Relaxed structures from a DFT study of a free-standing (100) film of 16 cation layers cut from tetragonal (P42/nmc) HfO2; indexed on a 3.6 × 3.6 × 5.2 Å cell, bare

They can include metastable forms, forms that only their symmetry keeps from distorting, and reference structures, such as a clean host or a free molecule. Many lattices were held, and may come from another functional. Learned potentials proposed many of the starting structures, and made any amorphous part.

A film (32 Hf and 64 O atoms), relaxed in r2SCAN+rVV10:
96
Lattice="5.1571 0 0 0 7.1306 0 0 0 41.2" pbc="T T F"
O 0.159 1.792 6.98
O 2.578 1.793 7.047
O 0.159 5.358 6.98
O 2.578 5.358 7.047
Hf 1.296 0.01 7.353
Hf 1.296 3.575 7.353
Hf 3.938 1.793 8.542
Hf 3.938 5.358 8.542
O 5.068 0.01 8.805
O 5.068 3.575 8.805
O 2.567 0.01 8.91
O 2.567 3.576 8.91
O 3.536 1.793 10.653
O 3.536 5.358 10.653
O 1.013 1.792 10.809
O 1.013 5.357 10.809
Hf 2.023 0.009 10.94
Hf 2.023 3.574 10.94
Hf 4.696 1.791 12.367
Hf 4.696 5.357 12.367
O 3.232 0.01 12.544
O 3.232 3.575 12.544
O 0.605 0.009 12.559
O 0.605 3.574 12.559
O 3.914 1.792 14.31
O 3.914 5.357 14.31
O 1.354 1.791 14.4
O 1.354 5.356 14.4
Hf 2.353 0.008 14.452
Hf 2.353 3.573 14.452
O 0.885 0.008 16.145
O 3.478 0.009 16.138
Hf 4.999 1.791 16.058
O 0.885 3.573 16.145
O 3.478 3.574 16.138
Hf 4.999 5.356 16.058
O 1.462 1.791 17.933
O 4.036 1.79 17.906
O 1.462 5.356 17.933
O 4.036 5.356 17.906
Hf 2.489 0.008 17.973
Hf 2.489 3.573 17.973
O 0.986 0.007 19.7
O 3.568 0.008 19.71
Hf 5.106 1.79 19.657
O 0.986 3.573 19.7
O 3.568 3.573 19.71
Hf 5.106 5.355 19.657
Hf 2.575 0.007 21.535
O 1.537 1.79 21.489
O 4.111 1.789 21.481
Hf 2.575 3.572 21.535
O 1.537 5.355 21.489
O 4.111 5.355 21.481
Hf 0.038 1.789 23.215
Hf 0.038 5.354 23.215
O 1.063 0.007 23.256
O 3.646 0.007 23.285
O 1.063 3.572 23.256
O 3.646 3.572 23.285
O 1.653 1.789 25.046
O 1.653 5.354 25.046
Hf 2.696 0.006 25.141
O 4.215 1.789 25.055
Hf 2.696 3.572 25.141
O 4.215 5.354 25.055
Hf 0.19 1.789 26.735
Hf 0.19 5.354 26.735
O 1.189 0.006 26.792
O 1.189 3.572 26.792
O 3.789 0.007 26.885
O 3.789 3.572 26.885
O 1.961 1.789 28.641
O 1.961 5.355 28.641
O 4.489 1.789 28.653
O 4.489 5.354 28.653
Hf 3.026 0.007 28.837
Hf 3.026 3.572 28.837
Hf 0.544 1.79 30.255
Hf 0.544 5.355 30.255
O 1.556 0.007 30.392
O 1.556 3.572 30.392
O 4.193 0.008 30.546
O 4.193 3.573 30.546
O 0.012 1.79 32.288
O 0.012 5.355 32.288
O 2.669 1.79 32.397
O 2.669 5.356 32.397
Hf 3.796 0.007 32.659
Hf 3.796 3.573 32.659
Hf 1.282 1.791 33.846
Hf 1.282 5.356 33.846
O 2.418 0.008 34.22
O 5.156 0.008 34.153
O 2.418 3.573 34.22
O 5.156 3.573 34.153
